Relaxed point defects in ThN4Be4 (P4/nbm)

Each is one defect in a periodic cell, named by the atoms that it adds and removes. Nearby atoms may have rearranged, and its site needn't be the most stable one. Unless it was free, the lattice is the bulk crystal's, which may come from another functional.

One N vacancy (Be32N31Th8, net moment 1 μB), relaxed in r2SCAN:
71
Lattice="5.6137 5.6137 -5.3211 5.6137 -5.6137 -5.3211 -5.6137 -5.6137 -5.3211" pbc="T T T"
Be 3.59 -4.831 -14.032
Be 6.363 -3.667 -13.9
Be 3.576 -6.394 -12.585
Be 4.825 -3.596 -12.511
Be 6.344 -2.077 -12.507
N 1.894 -6.526 -12.218
N 3.707 -4.714 -12.16
N 6.505 -3.759 -12.106
N 4.661 -1.915 -12.106
Th 2.772 -2.821 -10.626
Th 5.608 0.007 -10.634
N 6.514 -1.907 -9.173
N 9.339 -0.903 -9.152
N 7.517 0.919 -9.152
N -0.879 -9.3 -9.127
N 3.698 -6.546 -9.144
N 1.875 -4.722 -9.144
N -0.922 -3.714 -9.132
N 4.688 -3.732 -9.138
N 0.906 -1.903 -9.133
N 3.703 -0.912 -9.13
N 1.888 0.924 -9.131
Be 1.992 -6.429 -8.763
Be -2.027 -4.855 -8.713
Be 3.56 -4.86 -8.718
Be 0.76 -3.598 -8.707
Be 6.38 -3.591 -8.729
Be -0.774 -2.03 -8.72
Be 4.829 -2.041 -8.729
Be 2.022 -0.776 -8.71
Be 7.638 -0.782 -8.711
Be 3.566 0.78 -8.713
Be -0.86 -7.671 -8.579
Be 3.557 -6.411 -7.272
Be 2.01 -4.863 -7.272
Be -0.786 -3.591 -7.26
Be 4.82 -3.6 -7.278
Be 0.772 -2.045 -7.251
Be 6.38 -2.041 -7.26
Be 3.584 -0.79 -7.268
Be 7.64 0.769 -7.264
Be 4.829 2.021 -7.26
Be -2.063 -6.381 -7.199
Be 2.04 0.744 -7.199
N 1.865 -6.555 -6.899
N -3.735 -6.525 -6.819
N -1.905 -4.712 -6.827
N 3.699 -4.722 -6.837
N 0.899 -3.732 -6.833
N 6.511 -3.72 -6.835
N -0.917 -1.903 -6.828
N 4.701 -1.91 -6.835
N 1.896 -0.928 -6.819
N 3.709 0.902 -6.827
N 6.518 1.89 -6.828
N 4.689 3.706 -6.833
Th 5.608 -5.602 -5.328
Th -2.801 -2.8 -5.346
Th 2.819 -2.813 -5.328
Th -0.014 -0.035 -5.305
Th 5.62 0.006 -5.346
Th 2.813 2.801 -5.313
N -0.907 -3.729 -3.811
N 0.904 -1.901 -3.812
N 3.731 -0.919 -3.81
N 1.895 0.896 -3.808
Be 0.777 -3.581 -3.399
Be -0.791 -2.046 -3.386
Be 2.031 -0.785 -3.389
Be 0.762 -2.034 -1.93
Be 2.017 0.777 -1.947
